Relaxed surfaces of Sc4GeN3 (P63/mmc)

Miller indices refer to the conventional cell with roughly a = 3.2 Å, c = 23.9 Å. A slab's termination, or an adsorbate's site, needn't be the most stable one. Unless it was free, the lattice is the bulk crystal's, which may come from another functional.

A (10-10) slab (8 Ge, 24 N and 32 Sc atoms), relaxed in r2SCAN:
64
Lattice="3.2116 0 0 0 23.8608 0 0 0 30.6611" pbc="T T F"
Ge 0 17.896 7.755
Sc 1.606 15.679 8.502
Sc 1.606 20.112 8.502
N 0 14.604 9.405
N 0 21.188 9.405
Ge 1.606 17.896 10.177
Sc 1.606 13.29 10.429
Sc 1.606 22.501 10.429
N 0 12.055 11.246
N 0 23.736 11.246
Sc 0 15.797 11.262
Sc 0 19.994 11.262
Sc 1.606 1.135 12.145
Sc 1.606 10.796 12.145
N 1.606 14.631 12.172
N 1.606 21.16 12.172
N 0 2.517 12.962
N 0 9.414 12.962
Sc 0 13.283 13.114
Ge 0 17.896 13.051
Sc 0 22.508 13.114
Sc 1.606 3.717 13.716
Sc 1.606 8.214 13.716
N 1.606 11.971 13.955
N 1.606 23.82 13.955
Sc 1.606 15.803 14.111
Sc 1.606 19.988 14.111
Ge 0 5.965 14.537
Sc 0 1.267 14.829
Sc 0 10.664 14.829
N 0 14.615 14.98
N 0 21.176 14.98
N 1.606 2.685 15.681
N 1.606 9.246 15.681
Sc 1.606 13.197 15.832
Sc 1.606 22.594 15.832
Ge 1.606 17.896 16.124
Sc 0 3.873 16.55
Sc 0 8.058 16.55
N 0 0.041 16.706
N 0 11.89 16.706
Sc 0 15.647 16.945
Sc 0 20.144 16.945
Sc 1.606 1.352 17.547
Sc 1.606 10.578 17.547
Ge 1.606 5.965 17.611
N 1.606 14.447 17.699
N 1.606 21.344 17.699
N 0 2.7 18.489
N 0 9.23 18.489
Sc 0 13.065 18.516
Sc 0 22.726 18.516
N 1.606 0.125 19.415
Sc 1.606 3.866 19.399
Sc 1.606 8.064 19.399
N 1.606 11.806 19.415
Sc 0 1.36 20.232
Sc 0 10.571 20.232
Ge 0 5.965 20.485
N 1.606 2.673 21.256
N 1.606 9.257 21.256
Sc 0 3.749 22.16
Sc 0 8.182 22.16
Ge 1.606 5.965 22.906

A (10-11) slab (8 Ge, 24 N and 32 Sc atoms), relaxed in r2SCAN with the first 41 atoms held:
64
Lattice="3.2116 0 0 1.6058 24.0224 0 0 0 30.7625" pbc="T T F"
Sc 1.606 0.499 11.717
Ge 1.606 17.239 11.801
N 3.212 11.206 12.032
Sc 1.606 21.913 12.346
Sc 3.212 14.961 12.469
N 3.212 1.762 12.798
Sc 1.606 9.848 12.807
Sc 3.212 19.301 12.975
N 1.606 13.719 13.258
N 3.212 23.056 13.413
N 3.212 8.371 13.568
Sc 1.606 2.789 13.851
Sc 3.212 12.242 14.019
N 1.606 20.328 14.028
Sc 1.606 7.129 14.357
Sc 3.212 0.177 14.48
Ge 3.212 16.917 14.564
N 1.606 10.884 14.794
Ge 3.212 4.852 15.025
Sc 3.212 21.591 15.109
Sc 1.606 14.639 15.232
N 1.606 1.44 15.56
Sc 3.212 9.526 15.569
Sc 1.606 18.979 15.738
N 3.212 13.397 16.021
N 1.606 22.734 16.176
N 1.606 8.049 16.331
Sc 3.212 2.467 16.613
Sc 1.606 11.92 16.782
N 3.212 20.006 16.791
Sc 3.212 6.807 17.119
Sc 3.212 23.877 17.242
Ge 1.606 16.594 17.327
N 3.212 10.562 17.557
Ge 1.606 4.53 17.787
Sc 1.606 21.269 17.872
Sc 3.212 14.317 17.995
N 3.212 1.118 18.323
Sc 1.606 9.204 18.332
N 1.606 13.075 18.783
N 3.212 22.412 18.938
Sc 3.212 20.016 7.577
N 1.606 20.95 8.494
Ge 3.212 17.523 8.798
Sc 1.606 15.307 9.731
Sc 3.212 22.193 9.709
Sc 1.606 19.542 10.211
N 3.212 14.084 10.502
N 1.606 23.355 10.658
N 3.212 20.658 11.245
Sc 1.606 12.582 11.353
N 3.212 7.742 19.114
Sc 1.606 2.196 19.375
Sc 3.212 11.62 19.473
Sc 1.606 6.45 19.876
Sc 1.606 23.591 19.897
N 1.606 10.232 20.274
Ge 3.212 4.206 20.632
Sc 3.212 8.898 20.97
N 1.606 0.786 21.058
N 1.606 7.439 21.836
Sc 3.212 1.776 22.069
Sc 3.212 6.248 22.591
Ge 1.606 3.928 23.038

A (10-12) slab (8 Ge, 24 N and 32 Sc atoms), relaxed in r2SCAN with the first 38 atoms held:
64
Lattice="3.2116 0 0 0 24.5007 0 0 0 30.1603" pbc="T T F"
Sc 0 14.038 11.875
N 0 7.365 12.224
Sc 0 23.622 12.206
N 1.606 12.715 12.519
Sc 1.606 20.959 12.537
Sc 1.606 6.043 12.867
Sc 0 18.293 12.867
Sc 0 11.161 13.109
Ge 0 3.704 13.274
N 1.606 0.254 13.422
N 1.606 9.724 13.726
N 0 21.975 13.726
N 1.606 19.195 14.03
Ge 0 15.744 14.177
Sc 0 8.288 14.343
Sc 0 1.156 14.584
Sc 1.606 13.406 14.584
N 1.606 6.734 14.933
Sc 1.606 22.99 14.914
N 0 12.083 15.228
Sc 0 20.328 15.246
Sc 0 5.411 15.576
Sc 1.606 17.662 15.576
Sc 1.606 10.529 15.817
Ge 1.606 3.073 15.983
N 0 24.123 16.131
N 0 9.093 16.434
N 1.606 21.343 16.434
N 0 18.563 16.738
Ge 1.606 15.113 16.886
Sc 1.606 7.656 17.052
Sc 1.606 0.524 17.293
Sc 0 12.775 17.293
N 0 6.102 17.641
Sc 0 22.359 17.623
N 1.606 11.452 17.936
Sc 1.606 19.696 17.954
Sc 1.606 4.78 18.285
Sc 0 19.597 7.581
Ge 0 16.999 8.478
N 1.606 20.41 8.607
Sc 1.606 14.713 9.208
N 0 13.41 9.826
Sc 0 21.514 9.95
Sc 1.606 18.808 10.149
Sc 1.606 11.793 10.507
N 0 10.391 11.05
N 1.606 22.554 11.022
N 0 19.817 11.299
Ge 1.606 16.341 11.564
Sc 1.606 8.896 11.7
Sc 0 9.921 18.461
Ge 0 2.476 18.597
N 1.606 23.501 18.861
N 1.606 8.426 19.111
N 0 20.764 19.138
Sc 0 7.024 19.653
Sc 0 0.01 20.012
Sc 1.606 21.804 20.21
N 1.606 5.407 20.334
Sc 0 4.105 20.952
N 0 22.908 21.553
Ge 1.606 1.819 21.682
Sc 1.606 23.72 22.579
